Relaxed structures: In0.5Ga0.5P/In0.8125Al0.0625Ga0.125P on GaAs(001)

Each layer is strained to the substrate's lattice, and an alloy is one quasirandom cell.

A superlattice of the two layers (Al2Ga15In31P48), relaxed in r2SCAN:
96
Lattice="7.9917 0 0 0 7.9917 0 0 0 34.8665" pbc="T T T"
In 7.959 0.005 0.603
Ga 4.025 4 0.614
Ga 7.955 4 0.599
Ga 4.034 7.988 0.625
P 1.993 3.974 1.859
P 2.106 0.024 1.967
P 5.991 4.077 1.972
P 5.889 7.901 2.08
In 2.03 5.958 3.426
Ga 5.955 5.952 3.429
In 2.041 2.039 3.473
In 5.96 2.029 3.474
P 7.881 5.99 4.79
P 0.005 1.992 4.939
P 4.102 5.886 4.91
P 4.001 2.109 5.06
Ga 4.038 4.042 6.401
In 7.958 4.037 6.394
In 7.947 7.941 6.398
In 4.031 7.951 6.4
P 2.106 4.108 7.764
P 5.891 4.004 7.879
P 1.993 7.88 7.878
P 5.989 0.005 7.993
In 2.029 2.032 9.233
Ga 2.035 5.958 9.224
Ga 5.963 5.967 9.237
Ga 5.955 2.037 9.254
P 0.002 5.892 10.49
P 7.884 2.105 10.608
P 3.999 5.992 10.594
P 4.098 1.996 10.712
Ga 4.023 4.035 11.96
Ga 7.953 4.042 11.95
Ga 4.033 7.948 11.976
In 7.959 7.954 11.975
P 1.994 4.014 13.206
P 5.986 4.111 13.319
P 2.112 7.98 13.327
P 5.881 7.872 13.44
In 2.046 2.043 14.778
In 5.954 2.034 14.781
Ga 5.948 5.948 14.82
In 2.035 5.953 14.83
P 0.005 1.997 16.231
P 7.876 5.986 16.181
P 4.106 5.873 16.319
P 4 2.115 16.37
In 7.958 3.999 17.742
In 4.032 7.984 17.745
In 7.948 7.981 17.732
Ga 4.038 3.997 17.783
P 2.09 4.03 19.129
P 5.909 3.901 19.248
P 1.989 7.954 19.207
P 5.994 0.097 19.326
In 2.008 2.014 20.66
Al 5.978 2.014 20.698
In 5.982 5.977 20.711
In 2.013 5.972 20.75
P 4.088 2 22.111
P 7.896 2.013 22.092
P 7.973 5.989 22.247
P 4.018 5.995 22.269
In 4.029 0.051 23.721
In 7.951 0.052 23.72
In 4.032 3.948 23.72
In 7.953 3.952 23.718
P 2.003 0.009 25.21
P 1.997 3.984 25.19
P 5.98 0.108 25.326
P 5.992 3.892 25.306
In 2.014 2.009 26.732
Ga 5.979 2.013 26.732
In 2.022 5.979 26.735
In 5.98 5.983 26.729
P 7.89 1.997 28.108
P 4.097 2.078 28.183
P 7.986 6.001 28.234
P 4.014 5.901 28.31
Ga 4.038 3.947 29.65
In 4.033 0.036 29.695
In 7.949 0.047 29.704
In 7.958 3.955 29.693
P 2.121 3.949 31.031
P 1.998 0.029 31.17
P 5.875 3.886 31.153
P 5.988 0.109 31.293
In 2.045 5.944 32.585
In 5.956 5.953 32.621
In 2.041 2.035 32.683
Al 5.954 2.038 32.65
P 7.876 2.115 34.037
P 0.012 5.883 34.073
P 4.116 2 34.16
P 3.993 5.994 34.193
